Relaxed structures from a DFT study of the 180° domain wall on (11-20) in wurtzite GaN

They can include metastable forms and reference structures, such as a clean host or a free molecule. Learned potentials proposed many of the starting structures, and made any amorphous part.

The unit cell (GaN), relaxed in r2SCAN+rVV10:
{"group": "P6_3mc", "cell": {"a": 3.177, "c": 5.174}, "sites": [["Ga", "2b", "1/3", "2/3", 0.0616], ["N", "2b", "1/3", "2/3", 0.4384]]}

The unit cell (GaN), relaxed in LDA:
{"group": "P6_3mc", "cell": {"a": 3.153, "c": 5.14}, "sites": [["Ga", "2b", "1/3", "2/3", 0.0618], ["N", "2b", "1/3", "2/3", 0.4382]]}

The unit cell (GaN), relaxed in HSE06:
{"group": "P6_3mc", "cell": {"a": 3.185, "c": 5.178}, "sites": [["Ga", "2b", "1/3", "2/3", 0.0614], ["N", "2b", "1/3", "2/3", 0.4386]]}

The unit cell (GaN), relaxed in r2SCAN:
{"group": "P6_3mc", "cell": {"a": 3.184, "c": 5.185}, "sites": [["Ga", "2b", "1/3", "2/3", 0.0616], ["N", "2b", "1/3", "2/3", 0.4384]]}

The unit cell (GaN), relaxed in PBEsol:
{"group": "P6_3mc", "cell": {"a": 3.183, "c": 5.185}, "sites": [["Ga", "2b", "1/3", "2/3", 0.0617], ["N", "2b", "1/3", "2/3", 0.4383]]}
